Relaxed surfaces of CaBeO2 (I-42d)

Miller indices refer to the conventional cell with roughly a = 4.9 Å, c = 7.0 Å. A slab's termination, or an adsorbate's site, needn't be the most stable one. Unless it was free, the lattice is the bulk crystal's, which may come from another functional.

A (114) slab (14 Be, 14 Ca and 28 O atoms), relaxed in r2SCAN with the first 20 atoms held:
56
Lattice="7.0981 0 0 3.5491 7.7889 0 0 0 25.5421" pbc="T T F"
O 8.516 5.87 11.163
Ca 1.775 3.598 11.31
Be 5.324 3.598 11.31
O 5.68 5.22 11.457
O 0.357 0.358 11.894
Ca 3.549 5.875 12.04
Be 7.098 5.875 12.04
O 6.741 7.497 12.187
O 4.967 2.636 12.624
Be 1.775 0.363 12.771
Ca 5.324 0.363 12.771
O 2.131 1.985 12.918
O 7.455 4.913 13.355
Be 3.549 2.641 13.502
Ca 7.098 2.641 13.502
O 3.192 4.263 13.649
O 4.967 7.19 14.085
Ca 5.324 4.918 14.232
Be 8.873 4.918 14.232
O 9.229 6.54 14.379
O 7.248 2.19 7.521
Ca 7.531 4.589 7.574
Ca 10.355 7.753 8.048
O 5.204 4.662 8.121
Be 1.398 2.217 8.449
O 2.264 3.52 8.486
O 7.81 6.531 8.576
Ca 5.471 2.644 8.771
Be 3.555 4.45 9.03
O 1.457 0.946 9.41
O 3.301 5.988 9.397
Ca 5.674 6.32 9.535
Be 8.878 6.545 9.776
O 5.662 0.57 9.915
O 3.99 3.472 10.355
Ca 3.466 1.194 10.557
Be 7.06 1.19 10.601
O 6.805 2.809 10.717
O 4.054 1.934 14.854
Be 3.576 7.256 14.892
Ca 6.906 7.672 14.969
O 6.708 0.992 15.121
Be 5.39 1.687 15.752
O 8.536 4.144 15.757
O 5.99 3.297 15.991
Be 7.064 4.375 16.095
Ca 3.619 3.695 16.339
O 6.649 5.803 16.335
O 3.965 6.078 16.328
Ca 8.917 6.414 16.796
Be 5.352 6.559 16.773
O 4.8 0.785 17.019
Ca 7.919 1.95 16.953
O 2.161 0.198 17.101
Be 3.346 1.154 17.531
O 2.775 2.512 17.887
